Relaxed point defects in Zr2Sn (P-62m)

Each is one defect in a periodic cell, named by the atoms that it adds and removes. Nearby atoms may have rearranged, and its site needn't be the most stable one. Unless it was free, the lattice is the bulk crystal's, which may come from another functional.

One interstitial O atom (OSn18Zr36), relaxed in r2SCAN with the lattice free:
55
Lattice="7.8472 -0.0146 7.8346 -3.9356 6.7957 7.834 -3.911 -6.7823 7.8346" pbc="T T T"
Sn -0.006 0.016 1.94
Zr -1.025 -1.766 3.896
Zr 2.031 0 3.915
Zr -1.063 1.789 3.89
Zr -2.312 -4.092 5.809
Sn -0.03 0.016 5.862
Zr 4.683 0.017 5.864
Zr -2.384 4.079 5.864
Sn -0.026 -4.502 7.819
Sn 3.914 -2.23 7.815
Zr -1.038 -1.746 7.846
Zr 2.028 0.003 7.817
Zr -1.05 1.793 7.827
Sn 3.908 2.249 7.847
Zr -2.363 -4.039 9.781
Zr 1.563 -2.701 9.792
Zr -3.13 0.002 9.786
Sn 0.003 0.032 9.796
Zr 4.691 0.001 9.787
Zr 1.553 2.734 9.794
Zr -2.363 4.084 9.774
Zr -5.816 -0.009 11.623
Sn -0.031 -4.504 11.738
Zr -1.038 -1.742 11.75
Sn -3.947 2.264 11.695
Sn -0.017 4.545 11.74
Zr 2.884 5.004 11.737
Zr 2.85 -4.956 11.785
Sn 3.913 -2.234 11.763
Zr 2.03 0.01 11.77
Zr -1.038 1.794 11.774
Sn 3.894 2.256 11.754
Sn -3.859 -2.336 11.913
Zr 1.549 -2.71 13.725
Zr -3.169 0.036 13.683
Sn -0.008 0.014 13.741
Zr 4.682 0.024 13.721
Zr 1.554 2.738 13.707
Zr -2.382 4.076 13.681
Zr -2.317 -4.098 13.751
Sn 3.988 -2.351 15.493
Zr -5.81 0.014 15.64
Zr -1.078 1.846 15.62
Zr 2.88 5.026 15.641
Zr 2.878 -5.014 15.657
Sn -3.925 -2.241 15.652
Zr -1.019 -1.784 15.682
Sn 3.88 2.254 15.688
Zr 2.027 -0.02 15.785
Zr 1.561 -2.717 17.622
O 2.719 -0.901 17.617
Zr -3.224 0.028 17.617
Sn -0.203 0.091 17.622
Zr 1.515 2.796 17.611
Sn -0.002 0.02 21.506
